Relaxed point defects in Ta2PdAl3 (P63/mmc)

Each is one defect in a periodic cell, named by the atoms that it adds and removes. Nearby atoms may have rearranged, and its site needn't be the most stable one. Unless it was free, the lattice is the bulk crystal's, which may come from another functional.

One interstitial He atom (Al6HePd2Ta4), relaxed in r2SCAN with the lattice free:
13
Lattice="2.6595 4.5341 0.0123 2.5969 -4.4979 0 -0.0188 -0.0109 -8.093" pbc="T T T"
Ta 2.776 -1.376 -7.46
Al 1.339 0.764 -6.053
Al 2.65 2.953 -5.987
Al 3.901 0.716 -5.934
Ta 2.628 -1.511 -4.631
Pd 0.018 -0.053 -4.047
Ta 2.635 1.492 -3.45
Al 2.667 -2.995 -2.147
Al 1.356 -0.793 -2.094
Al 3.906 -0.752 -2.028
Ta 2.444 1.431 -0.621
He 1.472 -2.549 0
Pd 0.085 -0.148 0
